Relaxed surfaces of MnPd2 (Pnma)

Miller indices refer to the conventional cell with roughly a = 5.5 Å, b = 4.0 Å, c = 8.2 Å. A slab's termination, or an adsorbate's site, needn't be the most stable one. Unless it was free, the lattice is the bulk crystal's, which may come from another functional.

A (013) slab with CO added as an adsorbate (1 C, 16 Mn, 1 O and 32 Pd atoms, net moment 0.1 μB), relaxed in r2SCAN with the first 24 atoms held:
50
Lattice="5.4647 0 0 0 14.5134 0 0 0 21.1789" pbc="T T F"
Pd 4.66 2.216 5.939
Pd 3.264 4.635 5.944
Pd 3.536 9.474 5.94
Pd 4.932 11.893 5.945
Pd 0.525 4.71 6.046
Mn 4.634 7.02 5.954
Pd 1.899 7.122 6.033
Pd 2.207 11.965 6.044
Mn 3.564 14.276 5.954
Pd 0.833 14.379 6.032
Mn 1.896 2.322 6.051
Mn 0.837 9.579 6.051
Pd 3.222 1.286 8.108
Mn 4.662 3.724 8.136
Pd 4.975 8.543 8.108
Mn 3.535 10.981 8.136
Pd 3.523 6.142 8.194
Pd 4.675 13.4 8.195
Pd 0.496 1.39 8.282
Pd 1.947 3.797 8.277
Mn 0.819 6.216 8.279
Pd 2.237 8.647 8.283
Pd 0.785 11.053 8.277
Mn 1.914 13.472 8.279
Mn 4.644 0.41 10.384
Pd 3.509 2.821 10.429
Pd 4.957 5.232 10.401
Mn 3.552 7.668 10.395
Pd 4.686 10.087 10.4
Pd 3.23 12.493 10.388
Pd 1.938 0.491 10.486
Mn 0.782 2.901 10.527
Pd 0.791 7.742 10.482
Mn 1.936 10.159 10.539
Pd 2.225 5.342 10.571
Pd 0.493 12.6 10.564
Mn 3.564 4.362 12.61
Pd 4.668 6.778 12.64
Pd 3.276 9.186 12.631
Mn 4.636 11.566 12.62
Pd 3.559 14.043 12.617
Pd 4.919 1.955 12.744
Mn 1.933 6.894 12.721
Pd 0.551 9.262 12.734
Pd 1.943 11.676 12.734
Mn 0.81 14.095 12.713
Pd 2.193 1.988 12.807
Pd 0.804 4.401 12.781
C 0.833 2.781 14.12
O 0.785 2.785 15.292

A (013) slab (16 Mn and 32 Pd atoms), relaxed in r2SCAN with the first 24 atoms held:
48
Lattice="5.4647 0 0 0 14.5134 0 0 0 21.1789" pbc="T T F"
Pd 4.66 2.216 5.939
Pd 3.264 4.635 5.944
Pd 3.536 9.474 5.94
Pd 4.932 11.893 5.945
Pd 0.525 4.71 6.046
Mn 4.634 7.02 5.954
Pd 1.899 7.122 6.033
Pd 2.207 11.965 6.044
Mn 3.564 14.276 5.954
Pd 0.833 14.379 6.032
Mn 1.896 2.322 6.051
Mn 0.837 9.579 6.051
Pd 3.222 1.286 8.108
Mn 4.662 3.724 8.136
Pd 4.975 8.543 8.108
Mn 3.535 10.981 8.136
Pd 3.523 6.142 8.194
Pd 4.675 13.4 8.195
Pd 0.496 1.39 8.282
Pd 1.947 3.797 8.277
Mn 0.819 6.216 8.279
Pd 2.237 8.647 8.283
Pd 0.785 11.053 8.277
Mn 1.914 13.472 8.279
Mn 4.647 0.41 10.397
Pd 3.518 2.828 10.401
Pd 4.97 5.234 10.391
Mn 3.55 7.665 10.396
Pd 4.679 10.085 10.4
Pd 3.227 12.491 10.391
Pd 1.944 0.485 10.484
Mn 0.802 2.903 10.54
Pd 0.789 7.74 10.483
Mn 1.93 10.159 10.54
Pd 2.243 5.34 10.57
Pd 0.489 12.598 10.57
Pd 4.94 1.917 12.632
Mn 3.57 4.303 12.621
Pd 4.635 6.759 12.641
Pd 3.257 9.171 12.63
Mn 4.627 11.559 12.621
Pd 3.563 14.017 12.641
Pd 2.199 1.987 12.736
Pd 0.806 4.408 12.737
Mn 1.905 6.861 12.722
Pd 0.534 9.245 12.735
Pd 1.927 11.665 12.735
Mn 0.828 14.118 12.721
